Relaxed structures from a DFT study of OH adsorbed on bare TiN(100)

They can include metastable forms and reference structures, such as a clean host or a free molecule. Learned potentials proposed many of the starting structures, and made any amorphous part.

A slab (HN52OTi52), relaxed in r2SCAN+rVV10 with the first 52 atoms held:
106
Lattice="10.77 0 0 0 10.77 0 0 0 23" pbc="T T F"
N 0 0 5
Ti 2.071 0.414 5
N 4.142 0.828 5
Ti 6.213 1.243 5
N 8.285 1.657 5
Ti 10.356 2.071 5
N 1.657 2.485 5
Ti 3.728 2.9 5
N 5.799 3.314 5
Ti 7.87 3.728 5
N 9.941 4.142 5
Ti 1.243 4.557 5
N 3.314 4.971 5
Ti 5.385 5.385 5
N 7.456 5.799 5
Ti 9.527 6.213 5
N 0.828 6.628 5
Ti 2.9 7.042 5
N 4.971 7.456 5
Ti 7.042 7.87 5
N 9.113 8.285 5
Ti 0.414 8.699 5
N 2.485 9.113 5
Ti 4.557 9.527 5
N 6.628 9.941 5
Ti 8.699 10.356 5
Ti 0 0 7.112
N 2.071 0.414 7.112
Ti 4.142 0.828 7.112
N 6.213 1.243 7.112
Ti 8.285 1.657 7.112
N 10.356 2.071 7.112
Ti 1.657 2.485 7.112
N 3.728 2.9 7.112
Ti 5.799 3.314 7.112
N 7.87 3.728 7.112
Ti 9.941 4.142 7.112
N 1.243 4.557 7.112
Ti 3.314 4.971 7.112
N 5.385 5.385 7.112
Ti 7.456 5.799 7.112
N 9.527 6.213 7.112
Ti 0.828 6.628 7.112
N 2.9 7.042 7.112
Ti 4.971 7.456 7.112
N 7.042 7.87 7.112
Ti 9.113 8.285 7.112
N 0.414 8.699 7.112
Ti 2.485 9.113 7.112
N 4.557 9.527 7.112
Ti 6.628 9.941 7.112
N 8.699 10.356 7.112
Ti 2.072 0.413 9.224
N 4.144 0.828 9.238
Ti 6.216 1.245 9.223
N 8.286 1.65 9.242
Ti 10.355 2.065 9.221
N 1.656 2.484 9.238
Ti 3.728 2.9 9.223
N 5.8 3.316 9.238
Ti 7.871 3.734 9.222
N 9.94 4.148 9.241
Ti 1.24 4.555 9.223
N 3.312 4.972 9.238
Ti 5.384 5.387 9.225
N 7.457 5.801 9.24
Ti 9.522 6.245 9.221
N 0.827 6.628 9.24
Ti 2.894 7.041 9.22
N 4.977 7.457 9.241
Ti 7.071 7.874 9.218
Ti 0.386 8.694 9.217
N 2.48 9.112 9.24
Ti 4.562 9.527 9.22
N 6.63 9.941 9.238
Ti 8.704 10.323 9.225
N -0.001 10.768 9.239
N 9.113 8.284 9.27
Ti 4.143 0.827 11.229
Ti 8.283 1.668 11.226
Ti 1.655 2.484 11.23
Ti 5.801 3.316 11.23
Ti 9.944 4.134 11.226
Ti 3.312 4.973 11.23
Ti 7.46 5.804 11.231
Ti 0.825 6.633 11.23
Ti 4.959 7.453 11.225
Ti 2.497 9.115 11.224
Ti 6.627 9.938 11.225
Ti 0 10.764 11.228
N 7.03 7.867 11.34
N 0.427 8.702 11.336
N 2.073 0.413 11.381
N 6.213 1.245 11.381
N 10.356 2.07 11.382
N 3.728 2.9 11.382
N 7.871 3.729 11.382
N 1.242 4.555 11.379
N 5.383 5.386 11.381
N 9.531 6.206 11.352
N 2.899 7.042 11.381
N 4.558 9.527 11.383
N 8.695 10.361 11.365
Ti 9.114 8.281 11.583
O 9.126 8.251 13.442
H 8.747 8.952 13.976

A slab (HN52OTi52), relaxed in r2SCAN+rVV10 with the first 52 atoms held:
106
Lattice="10.77 0 0 0 10.77 0 0 0 23" pbc="T T F"
N 0 0 5
Ti 2.071 0.414 5
N 4.142 0.828 5
Ti 6.213 1.243 5
N 8.285 1.657 5
Ti 10.356 2.071 5
N 1.657 2.485 5
Ti 3.728 2.9 5
N 5.799 3.314 5
Ti 7.87 3.728 5
N 9.941 4.142 5
Ti 1.243 4.557 5
N 3.314 4.971 5
Ti 5.385 5.385 5
N 7.456 5.799 5
Ti 9.527 6.213 5
N 0.828 6.628 5
Ti 2.9 7.042 5
N 4.971 7.456 5
Ti 7.042 7.87 5
N 9.113 8.285 5
Ti 0.414 8.699 5
N 2.485 9.113 5
Ti 4.557 9.527 5
N 6.628 9.941 5
Ti 8.699 10.356 5
Ti 0 0 7.112
N 2.071 0.414 7.112
Ti 4.142 0.828 7.112
N 6.213 1.243 7.112
Ti 8.285 1.657 7.112
N 10.356 2.071 7.112
Ti 1.657 2.485 7.112
N 3.728 2.9 7.112
Ti 5.799 3.314 7.112
N 7.87 3.728 7.112
Ti 9.941 4.142 7.112
N 1.243 4.557 7.112
Ti 3.314 4.971 7.112
N 5.385 5.385 7.112
Ti 7.456 5.799 7.112
N 9.527 6.213 7.112
Ti 0.828 6.628 7.112
N 2.9 7.042 7.112
Ti 4.971 7.456 7.112
N 7.042 7.87 7.112
Ti 9.113 8.285 7.112
N 0.414 8.699 7.112
Ti 2.485 9.113 7.112
N 4.557 9.527 7.112
Ti 6.628 9.941 7.112
N 8.699 10.356 7.112
Ti 2.071 0.415 9.223
N 4.143 0.83 9.238
Ti 6.214 1.248 9.221
N 8.283 1.663 9.241
Ti 10.354 2.07 9.224
N 1.655 2.486 9.238
Ti 3.727 2.901 9.224
N 5.8 3.315 9.24
Ti 7.865 3.76 9.222
N 9.939 4.143 9.24
Ti 1.236 4.556 9.22
N 3.319 4.972 9.241
Ti 5.413 5.389 9.217
Ti 9.499 6.209 9.217
N 0.823 6.627 9.241
Ti 2.906 7.042 9.22
N 4.973 7.455 9.239
Ti 7.048 7.837 9.226
N 9.113 8.283 9.239
Ti 0.415 8.697 9.224
N 2.487 9.112 9.238
Ti 4.559 9.529 9.224
N 6.63 9.935 9.242
Ti 8.698 10.351 9.221
N 10.769 10.769 9.238
N 7.456 5.799 9.269
Ti 10.768 -0.001 11.23
Ti 4.144 0.83 11.23
Ti 8.286 1.649 11.226
Ti 1.655 2.487 11.23
Ti 5.801 3.319 11.231
Ti 9.938 4.147 11.231
Ti 3.302 4.968 11.224
Ti 0.841 6.63 11.224
Ti 4.972 7.451 11.227
Ti 9.113 8.28 11.227
Ti 2.486 9.112 11.229
Ti 6.626 9.952 11.226
N 5.371 5.381 11.336
N 9.541 6.217 11.336
N 2.071 0.414 11.382
N 6.214 1.243 11.381
N 10.355 2.069 11.379
N 3.726 2.901 11.38
N 7.873 3.722 11.355
N 1.241 4.557 11.381
N 2.901 7.041 11.382
N 7.04 7.876 11.367
N 0.416 8.698 11.381
N 4.557 9.529 11.38
N 8.699 10.355 11.382
Ti 7.457 5.793 11.58
O 7.461 5.766 13.441
H 7.301 6.555 13.963

A slab (HN52OTi52), relaxed in rev-vdW-DF2 with the first 52 atoms held:
106
Lattice="10.7851 0 0 0 10.7851 0 0 0 23.0322" pbc="T T F"
N 0 0 5.007
Ti 2.074 0.415 5.007
N 4.148 0.829 5.007
Ti 6.222 1.245 5.007
N 8.297 1.659 5.007
Ti 10.37 2.074 5.007
N 1.659 2.489 5.007
Ti 3.733 2.904 5.007
N 5.807 3.319 5.007
Ti 7.881 3.733 5.007
N 9.955 4.148 5.007
Ti 1.245 4.563 5.007
N 3.319 4.978 5.007
Ti 5.393 5.393 5.007
N 7.466 5.807 5.007
Ti 9.54 6.222 5.007
N 0.829 6.637 5.007
Ti 2.904 7.052 5.007
N 4.978 7.466 5.007
Ti 7.052 7.881 5.007
N 9.126 8.297 5.007
Ti 0.415 8.711 5.007
N 2.489 9.126 5.007
Ti 4.563 9.54 5.007
N 6.637 9.955 5.007
Ti 8.711 10.37 5.007
Ti 0 0 7.122
N 2.074 0.415 7.122
Ti 4.148 0.829 7.122
N 6.222 1.245 7.122
Ti 8.297 1.659 7.122
N 10.37 2.074 7.122
Ti 1.659 2.489 7.122
N 3.733 2.904 7.122
Ti 5.807 3.319 7.122
N 7.881 3.733 7.122
Ti 9.955 4.148 7.122
N 1.245 4.563 7.122
Ti 3.319 4.978 7.122
N 5.393 5.393 7.122
Ti 7.466 5.807 7.122
N 9.54 6.222 7.122
Ti 0.829 6.637 7.122
N 2.904 7.052 7.122
Ti 4.978 7.466 7.122
N 7.052 7.881 7.122
Ti 9.126 8.297 7.122
N 0.415 8.711 7.122
Ti 2.489 9.126 7.122
N 4.563 9.54 7.122
Ti 6.637 9.955 7.122
N 8.711 10.37 7.122
Ti 2.046 0.411 9.226
Ti 6.228 1.245 9.228
Ti 10.376 2.042 9.231
Ti 3.734 2.903 9.232
Ti 7.883 3.735 9.232
Ti 1.244 4.558 9.229
Ti 5.393 5.392 9.231
Ti 9.541 6.226 9.229
Ti 2.902 7.05 9.232
Ti 7.051 7.882 9.232
Ti 0.409 8.744 9.236
Ti 4.557 9.541 9.228
Ti 8.739 10.375 9.226
N 0 0.001 9.284
N 4.143 0.829 9.254
N 8.298 1.659 9.253
N 1.659 2.488 9.253
N 5.809 3.318 9.251
N 9.957 4.142 9.254
N 3.317 4.977 9.251
N 7.468 5.808 9.251
N 0.828 6.644 9.255
N 4.976 7.467 9.251
N 9.126 8.298 9.252
N 2.487 9.127 9.252
N 6.642 9.957 9.254
Ti 4.159 0.833 11.238
Ti 8.298 1.655 11.244
Ti 1.658 2.486 11.244
Ti 5.809 3.317 11.243
Ti 9.954 4.155 11.24
Ti 3.317 4.977 11.244
Ti 7.468 5.808 11.243
Ti 0.831 6.627 11.24
Ti 4.977 7.468 11.243
Ti 9.124 8.3 11.241
Ti 2.489 9.13 11.241
Ti 6.626 9.953 11.238
N 2.088 0.419 11.351
N 6.223 1.244 11.394
N 10.368 2.08 11.37
N 3.735 2.903 11.394
N 7.882 3.735 11.393
N 1.244 4.562 11.395
N 5.393 5.393 11.396
N 9.541 6.223 11.396
N 2.903 7.051 11.394
N 7.05 7.882 11.395
N 0.417 8.704 11.379
N 4.561 9.541 11.396
N 8.697 10.366 11.351
Ti -0.001 0.005 11.593
O 10.779 0.031 13.462
H 0.144 10.032 14.012

A slab (HN52OTi52), relaxed in vdW-DF2 with the first 52 atoms held:
106
Lattice="11.0371 0 0 0 11.0371 0 0 0 23.5704" pbc="T T F"
N 0 0 5.124
Ti 2.122 0.424 5.124
N 4.245 0.849 5.124
Ti 6.367 1.274 5.124
N 8.491 1.698 5.124
Ti 10.613 2.122 5.124
N 1.698 2.547 5.124
Ti 3.821 2.972 5.124
N 5.943 3.396 5.124
Ti 8.065 3.821 5.124
N 10.188 4.245 5.124
Ti 1.274 4.67 5.124
N 3.396 5.094 5.124
Ti 5.519 5.519 5.124
N 7.641 5.943 5.124
Ti 9.763 6.367 5.124
N 0.849 6.792 5.124
Ti 2.972 7.217 5.124
N 5.094 7.641 5.124
Ti 7.217 8.065 5.124
N 9.339 8.491 5.124
Ti 0.424 8.915 5.124
N 2.547 9.339 5.124
Ti 4.67 9.763 5.124
N 6.792 10.188 5.124
Ti 8.915 10.613 5.124
Ti 0 0 7.288
N 2.122 0.424 7.288
Ti 4.245 0.849 7.288
N 6.367 1.274 7.288
Ti 8.491 1.698 7.288
N 10.613 2.122 7.288
Ti 1.698 2.547 7.288
N 3.821 2.972 7.288
Ti 5.943 3.396 7.288
N 8.065 3.821 7.288
Ti 10.188 4.245 7.288
N 1.274 4.67 7.288
Ti 3.396 5.094 7.288
N 5.519 5.519 7.288
Ti 7.641 5.943 7.288
N 9.763 6.367 7.288
Ti 0.849 6.792 7.288
N 2.972 7.217 7.288
Ti 5.094 7.641 7.288
N 7.217 8.065 7.288
Ti 9.339 8.491 7.288
N 0.424 8.915 7.288
Ti 2.547 9.339 7.288
N 4.67 9.763 7.288
Ti 6.792 10.188 7.288
N 8.915 10.613 7.288
Ti 2.083 0.419 9.449
Ti 6.376 1.273 9.446
Ti 1.272 4.662 9.447
Ti 9.765 6.374 9.447
Ti 4.662 9.764 9.446
Ti 8.953 10.619 9.449
N 0 0.001 9.489
N 4.24 0.848 9.482
N 8.492 1.698 9.48
Ti 10.62 2.079 9.453
N 1.698 2.545 9.48
Ti 3.822 2.97 9.451
N 5.946 3.395 9.478
Ti 8.069 3.822 9.451
N 10.19 4.238 9.483
N 3.394 5.092 9.478
Ti 5.519 5.518 9.45
N 7.643 5.945 9.478
N 0.847 6.799 9.484
Ti 2.968 7.214 9.451
N 5.092 7.642 9.478
Ti 7.215 8.067 9.451
N 9.339 8.492 9.479
Ti 0.417 8.959 9.457
N 2.545 9.339 9.479
N 6.797 10.189 9.482
Ti 4.259 0.855 11.508
Ti 8.496 1.691 11.514
Ti 1.693 2.539 11.514
Ti 5.947 3.395 11.514
Ti 10.184 4.256 11.51
Ti 3.394 5.091 11.514
Ti 7.643 5.945 11.514
Ti 0.852 6.778 11.511
Ti 5.092 7.641 11.514
Ti 9.34 8.497 11.511
Ti 2.545 9.346 11.51
Ti 6.777 10.184 11.508
N 2.13 0.427 11.611
N 10.611 2.122 11.629
N 3.823 2.97 11.65
N 8.067 3.822 11.649
N 2.971 7.215 11.65
N 0.426 8.915 11.64
N 8.907 10.609 11.612
N 6.368 1.272 11.65
N 1.272 4.67 11.651
N 5.519 5.518 11.651
N 9.764 6.367 11.651
N 7.215 8.067 11.65
N 4.669 9.764 11.651
Ti 0 0.001 11.929
O 11.032 0.03 13.816
H 0.142 10.305 14.392

A slab (HN52OTi52), relaxed in RPBE with the first 52 atoms held:
106
Lattice="10.896 0 0 0 10.896 0 0 0 23.2691" pbc="T T F"
N 0 0 5.058
Ti 2.095 0.419 5.058
N 4.191 0.838 5.058
Ti 6.286 1.258 5.058
N 8.382 1.676 5.058
Ti 10.477 2.095 5.058
N 1.676 2.514 5.058
Ti 3.772 2.934 5.058
N 5.867 3.353 5.058
Ti 7.962 3.772 5.058
N 10.057 4.191 5.058
Ti 1.258 4.61 5.058
N 3.353 5.029 5.058
Ti 5.448 5.448 5.058
N 7.543 5.867 5.058
Ti 9.639 6.286 5.058
N 0.838 6.706 5.058
Ti 2.934 7.124 5.058
N 5.029 7.543 5.058
Ti 7.124 7.962 5.058
N 9.22 8.382 5.058
Ti 0.419 8.801 5.058
N 2.514 9.22 5.058
Ti 4.61 9.639 5.058
N 6.706 10.057 5.058
Ti 8.801 10.477 5.058
Ti 0 0 7.195
N 2.095 0.419 7.195
Ti 4.191 0.838 7.195
N 6.286 1.258 7.195
Ti 8.382 1.676 7.195
N 10.477 2.095 7.195
Ti 1.676 2.514 7.195
N 3.772 2.934 7.195
Ti 5.867 3.353 7.195
N 7.962 3.772 7.195
Ti 10.057 4.191 7.195
N 1.258 4.61 7.195
Ti 3.353 5.029 7.195
N 5.448 5.448 7.195
Ti 7.543 5.867 7.195
N 9.639 6.286 7.195
Ti 0.838 6.706 7.195
N 2.934 7.124 7.195
Ti 5.029 7.543 7.195
N 7.124 7.962 7.195
Ti 9.22 8.382 7.195
N 0.419 8.801 7.195
Ti 2.514 9.22 7.195
N 4.61 9.639 7.195
Ti 6.706 10.057 7.195
N 8.801 10.477 7.195
Ti 2.063 0.415 9.326
N 4.185 0.837 9.346
Ti 6.293 1.258 9.327
N 8.384 1.676 9.347
Ti 10.483 2.059 9.332
N 1.675 2.512 9.347
Ti 3.773 2.932 9.331
N 5.869 3.352 9.343
Ti 7.965 3.773 9.331
N 10.06 4.184 9.347
Ti 1.256 4.604 9.329
N 3.351 5.027 9.344
Ti 5.448 5.448 9.33
N 7.545 5.868 9.344
Ti 9.64 6.291 9.329
N 0.836 6.712 9.347
Ti 2.931 7.122 9.331
N 5.027 7.544 9.343
Ti 7.123 7.964 9.331
N 9.22 8.384 9.346
Ti 0.412 8.838 9.336
N 2.512 9.221 9.346
Ti 4.603 9.639 9.327
N 6.71 10.059 9.346
Ti 8.832 10.482 9.327
N 0 0.001 9.376
Ti 4.203 0.842 11.345
Ti 10.056 4.199 11.347
Ti 0.84 6.693 11.347
Ti 9.217 8.385 11.349
Ti 2.516 9.224 11.349
Ti 6.691 10.055 11.345
Ti 8.383 1.672 11.353
Ti 1.675 2.511 11.353
Ti 5.869 3.351 11.351
Ti 3.351 5.027 11.351
Ti 7.546 5.867 11.351
Ti 5.028 7.544 11.35
N 2.11 0.423 11.475
N 6.287 1.257 11.519
N 10.474 2.102 11.494
N 3.774 2.933 11.519
N 7.963 3.774 11.517
N 1.257 4.61 11.52
N 5.448 5.448 11.521
N 9.639 6.287 11.52
N 2.933 7.122 11.519
N 7.122 7.963 11.52
N 0.422 8.794 11.508
N 4.608 9.639 11.52
N 8.785 10.473 11.475
Ti -0.001 0.003 11.73
O 10.888 0.038 13.619
H 0.142 10.128 14.133
